Relaxed structures: amorphous C at 2.869 g/cm³

A learned potential made each cell by melting and quenching, and DFT then relaxed it at 0 K.

A cell of the glass, at a fixed density (C100), relaxed in r2SCAN+rVV10:
100
Lattice="8.8586 0 0 0 8.8586 0 0 0 8.8586" pbc="T T T"
C 2.064 1.482 0.06
C 1.908 2.885 0.131
C 8.27 8.267 0.124
C 0.865 0.873 0.158
C 2.576 5.043 0.175
C 4.893 5.966 0.169
C 8.386 6.075 0.243
C 7.409 5.194 0.332
C 7.388 0.542 0.435
C 4.711 0.844 0.398
C 3.947 8.382 0.388
C 7.203 3.843 0.741
C 8.315 2.858 0.79
C 0.704 8.427 0.848
C 4.089 5.055 0.939
C 1.683 7.142 0.953
C 0.905 3.416 1.136
C 4.967 3.794 1.168
C 0.543 6.175 1.269
C 1.262 4.872 1.467
C 4.521 1.39 1.814
C 3.709 8.148 1.817
C 4.251 2.777 1.978
C 7.837 0.753 2.147
C 6.367 4.01 2.091
C 8.225 2.222 2.152
C 3.662 5.638 2.231
C 2.858 7.028 2.154
C 0.248 8.609 2.321
C 0.773 2.67 2.501
C 4.066 0.331 2.661
C 8.844 7.055 2.743
C 6.105 5.218 2.902
C 1.694 1.673 2.989
C 7.282 3.018 3.034
C 3.416 3.297 2.957
C 4.881 5.763 2.977
C 1.359 0.403 3.09
C 1.446 4.919 3.068
C 2.948 4.687 3.196
C 6.956 0.66 3.339
C 7.532 7.039 3.515
C 2.373 7.145 3.578
C 0.725 3.667 3.683
C 1.05 6.427 3.692
C 6.81 8.192 3.849
C 2.693 2.418 3.876
C 6.725 1.935 3.963
C 8.151 3.837 3.953
C 2.205 8.534 4.042
C 3.652 0.316 4.177
C 6.827 5.775 4.154
C 4.535 6.028 4.315
C 1.688 3.106 4.736
C 3.273 5.064 4.683
C 3.243 6.547 4.671
C 3.514 1.676 4.871
C 7.546 4.7 4.858
C 5.739 6.413 5.02
C 5.98 7.943 5.042
C 6.173 2.333 5.222
C 0.811 6.922 5.174
C 1.396 8.347 5.333
C 4.558 8.485 5.262
C 0.485 0.615 5.686
C 4.807 1.993 5.653
C 2.423 4.144 5.673
C 1.219 1.981 5.838
C 3.605 7.418 5.856
C 8.114 0.587 6.287
C 2.653 1.796 6.287
C 1.222 4.839 6.347
C 1.173 6.256 6.338
C 4.665 0.576 6.433
C 7.506 4.449 6.365
C 5.452 6.094 6.407
C 6.915 8.373 6.401
C 6.824 2.95 6.55
C 2.446 8.156 6.51
C 0.112 4.089 6.643
C 0.265 2.713 6.655
C 4.542 3.024 6.718
C 3.099 3.262 6.834
C 4.383 6.76 6.931
C 3.221 0.595 7.041
C 7.989 1.928 7.065
C 6.632 5.645 7.08
C 7.325 7.046 7.102
C 5.873 0.24 7.257
C 1.83 7.008 7.301
C 5.653 3.155 7.453
C 2.542 3.794 8.222
C 8.054 7.171 8.229
C 4.04 7.012 8.413
C 6.117 5.318 8.476
C 6.017 0.607 8.563
C 3.319 0.749 8.55
C 2.472 6.543 8.575
C 8.357 1.634 8.721
C 5.871 3.758 8.766

A cell of the glass, at a fixed density (C100), relaxed in r2SCAN+rVV10:
100
Lattice="8.8586 0 0 0 8.8586 0 0 0 8.8586" pbc="T T T"
C 4.134 6.494 0.039
C 7.984 1.044 0.316
C 1.333 1.616 0.343
C 4.981 2.678 0.252
C 0.809 6.416 0.328
C 3.436 2.907 0.433
C 8.266 6.065 0.437
C 8.32 2.72 0.48
C 5.279 1.151 0.727
C 6.156 3.694 0.695
C 5.534 6.605 0.652
C 0.476 0.662 0.842
C 2.606 1.915 0.88
C 6.739 0.592 1.042
C 3.256 5.713 0.983
C 6.073 5.219 1.186
C 1.853 6.21 1.373
C 3.197 8.363 1.433
C 7.545 5.62 1.488
C 2.988 0.984 1.924
C 8.123 2.937 1.992
C 6.822 3.269 1.996
C 2.01 7.618 2.035
C 6.9 8.426 1.951
C 0.773 8.645 2.005
C 5.689 7.464 2.093
C 4.573 1.043 2.234
C 1.54 5.23 2.414
C 3.839 5.289 2.391
C 4.473 8.359 2.428
C 5.325 4.971 2.483
C 8.181 8.299 2.81
C 1.715 0.599 2.948
C 2.701 4.539 2.907
C 8.076 5.688 2.856
C 5.918 3.544 3.08
C 0.467 4.982 3.155
C 5.669 6.295 3.209
C 5.265 2.022 3.37
C 8.787 2.714 3.389
C 2.337 8.08 3.529
C 8.182 7.002 3.588
C 0.653 1.406 3.755
C 4.26 6.403 3.812
C 3.885 7.919 3.805
C 2.344 3.691 3.886
C 6.981 6.142 3.889
C 8.194 0.455 4.046
C 0.834 3.862 4.057
C 6.929 1.366 4.41
C 7.672 2.623 4.507
C 6.563 3.751 4.458
C 4.563 2.262 4.699
C 1.694 7.523 4.72
C 0.193 7.197 4.808
C 3.194 3.074 4.941
C 7.135 5.058 4.856
C 1.112 1.564 5.171
C 3.835 5.745 5.187
C 4.504 8.504 5.191
C 8.66 8.553 5.333
C 5.399 3.402 5.39
C 2.393 6.305 5.362
C 4.777 1.061 5.629
C 0.341 3.884 5.605
C 1.189 0.112 5.671
C 2.381 2.096 5.676
C 8.772 2.461 5.716
C 4.02 4.209 5.689
C 8.183 5.024 5.676
C 6.235 1.26 5.862
C 0.106 6.255 5.995
C 1.515 5.691 6.15
C 4.875 7.716 6.263
C 4.519 6.366 6.372
C 6.031 2.743 6.606
C 1.31 4.344 6.65
C 2.8 1.31 6.701
C 8.045 8.505 6.676
C 2.013 0.138 6.888
C 6.73 0.288 6.894
C 4.172 1.376 7.149
C 8.428 2.218 7.133
C 8.577 7.195 7.238
C 3.998 4.214 7.327
C 7.241 3.103 7.361
C 5.649 8.279 7.506
C 7.92 0.867 7.622
C 4.852 2.743 7.571
C 4.391 5.689 7.551
C 1.541 3.767 7.868
C 2.185 8.055 7.877
C 1.021 7.237 8.113
C 7.569 6.69 8.184
C 4.591 0.275 8.289
C 0.643 2.63 8.326
C 2.907 3.952 8.419
C 6.326 7.183 8.363
C 7.24 3.419 8.646
C 3.478 8.064 8.787

A cell of the glass, at a fixed density (C100), relaxed in r2SCAN+rVV10:
100
Lattice="8.8586 0 0 0 8.8586 0 0 0 8.8586" pbc="T T T"
C 1.129 1.02 0.243
C 2.249 0.023 0.639
C 3.232 3.076 0.551
C 0.854 6.6 0.609
C 4.12 1.86 0.915
C 7.728 5.09 0.99
C 5.75 3.698 1.134
C 3.81 6.059 1.226
C 5.009 6.854 1.16
C 7.106 8.771 1.167
C 7.589 1.32 1.264
C 0.622 2.994 1.316
C 1.545 7.73 1.311
C 0.28 1.506 1.399
C 2.121 3.103 1.516
C 0.137 5.628 1.451
C 3.202 0.896 1.716
C 6.913 4.212 1.736
C 5.025 2.649 1.757
C 5.965 6.894 2.219
C 7.086 7.815 2.168
C 3.623 5.215 2.397
C 2.297 1.868 2.491
C 2.363 4.277 2.511
C 7.118 1.96 2.603
C 0.919 4.979 2.6
C 0.871 8.202 2.595
C 0.924 0.974 2.697
C 0.178 3.614 2.744
C 3.822 0.099 2.832
C 7.551 3.441 2.823
C 8.303 7.544 2.808
C 5.572 2.022 2.954
C 5.021 0.679 3.333
C 5.882 5.994 3.304
C 4.661 5.191 3.354
C 2.375 3.09 3.624
C 3.152 8.002 3.628
C 8.302 6.46 3.69
C 1.684 7.502 3.685
C 0.94 5.974 3.754
C 7.664 1.618 3.969
C 0.893 2.954 4.049
C 0.325 1.422 4.061
C 7.097 5.855 4.137
C 5.679 2.975 4.336
C 7.177 3.123 4.301
C 5.732 0.072 4.384
C 4.655 4.175 4.434
C 7.01 0.523 4.685
C 3.307 3.471 4.767
C 3.691 7.866 4.974
C 1.236 5.307 5.067
C 0.351 0.181 5.166
C 1.299 7.848 5.193
C 0.516 3.887 5.268
C 5.108 7.996 5.265
C 7.856 3.767 5.496
C 7.263 5.23 5.544
C 7.898 8.703 5.517
C 5.247 2.32 5.599
C 3.857 2.362 5.641
C 2.511 4.57 5.682
C 4.82 4.9 5.781
C 2.649 7.908 5.832
C 0.777 6.501 5.949
C 3.647 5.305 6.338
C 8.14 6.211 6.291
C 6.037 5.084 6.429
C 5.79 7.537 6.386
C 1.467 3.751 6.511
C 7.367 7.626 6.478
C 3.063 1.732 6.575
C 6.184 2.175 6.656
C 7.417 2.884 6.686
C 1.859 2.34 6.959
C 2.621 7.562 7.249
C 1.369 6.771 7.364
C 3.726 6.355 7.46
C 5.05 7.05 7.533
C 3.611 0.88 7.626
C 8.431 5.654 7.665
C 0.831 4.523 7.832
C 6.143 4.871 7.884
C 7.815 7.959 7.887
C 5.911 1.709 8.014
C 7.917 2.795 8.045
C 1.19 2.025 8.158
C 0.124 7.023 8.203
C 2.897 8.689 8.167
C 1.72 5.653 8.427
C 4.654 1.388 8.468
C 7.355 5.219 8.492
C 0.364 3.246 8.609
C 3.791 4.138 8.703
C 5.231 4.212 8.739
C 3.225 5.565 8.724
C 7.092 1.991 8.818
C 5.523 7.404 8.77
C 6.78 8.116 8.816

A cell of the glass, at a fixed density (C100), relaxed in r2SCAN+rVV10:
100
Lattice="8.8586 0 0 0 8.8586 0 0 0 8.8586" pbc="T T T"
C 2.626 3.802 0.117
C 4.138 3.868 0.121
C 4.937 8.367 0.237
C 2.324 0.244 0.324
C 1.151 8.117 0.345
C 0.37 1.513 0.528
C 5.601 5.974 0.474
C 7.582 8.674 0.467
C 8.273 2.547 0.704
C 5.775 2.113 0.83
C 6.946 5.685 0.776
C 0.042 0.159 0.939
C 5.581 0.644 0.998
C 1.572 5.645 1.004
C 5.157 7.163 1.269
C 4.678 3.206 1.446
C 1.506 7.045 1.366
C 2.338 3.519 1.535
C 7.092 2.439 1.625
C 6.694 0.02 1.686
C 2.779 0.169 1.719
C 7.419 6.409 1.916
C 1.719 4.641 2.005
C 6.413 7.476 2.248
C 2.68 7.569 2.161
C 3.369 2.67 2.276
C 5.418 4.191 2.341
C 8.744 0.416 2.385
C 6.738 3.779 2.394
C 4.074 6.967 2.389
C 3.31 1.133 2.453
C 7.427 1.155 2.543
C 8.311 5.728 2.825
C 1.318 7.383 2.869
C 7.951 4.381 2.959
C 4.367 5.452 3.012
C 0.521 8.573 3.312
C 1.71 4.962 3.445
C 4.559 8.008 3.407
C 0.773 6.182 3.61
C 5.868 7.733 3.63
C 3.921 0.509 3.673
C 3.232 4.749 3.703
C 3.376 3.254 3.783
C 8.623 3.56 3.866
C 7.151 1.548 3.987
C 4.887 1.446 4.333
C 1.098 3.951 4.431
C 7.797 2.605 4.537
C 2.098 2.838 4.49
C 4.588 2.774 4.552
C 4.033 5.516 4.643
C 0.197 8.844 4.711
C 3.1 0.642 4.902
C 6.125 0.876 4.857
C 6.39 8.244 4.909
C 2.018 1.603 5.001
C 0.708 6.302 5.179
C 3.316 6.625 5.291
C 7.843 8.275 5.429
C 0.86 0.877 5.519
C 5.288 3.548 5.537
C 5.084 4.946 5.553
C 0.653 4.883 5.704
C 1.996 6.811 5.68
C 8.032 4.617 5.767
C 7.322 5.77 5.844
C 8.289 6.915 5.913
C 3.551 0.04 6.025
C 7.667 3.199 5.999
C 5.961 5.973 6.067
C 6.364 1.276 6.244
C 4.07 7.518 6.199
C 5.55 7.418 6.27
C 6.313 2.786 6.443
C 7.683 0.433 6.627
C 0.058 1.238 6.633
C 8.765 2.614 6.799
C 1.948 7.413 6.997
C 3.837 0.774 7.233
C 5.425 0.851 7.297
C 0.967 4.884 7.331
C 8.434 7.109 7.45
C 3.359 2.183 7.46
C 0.748 3.433 7.645
C 3.299 7.322 7.605
C 5.847 8.284 7.702
C 0.896 7.669 7.806
C 8.61 5.681 7.911
C 7.348 8.307 7.911
C 5.678 2.228 8.048
C 4.392 2.847 7.976
C 2.076 2.702 8.101
C 3.376 5.977 8.266
C 3.568 8.604 8.389
C 2.119 5.16 8.484
C 4.493 5.311 8.728
C 1.603 1.534 8.848
C 8.53 3.617 8.803
C 7.93 4.931 8.801
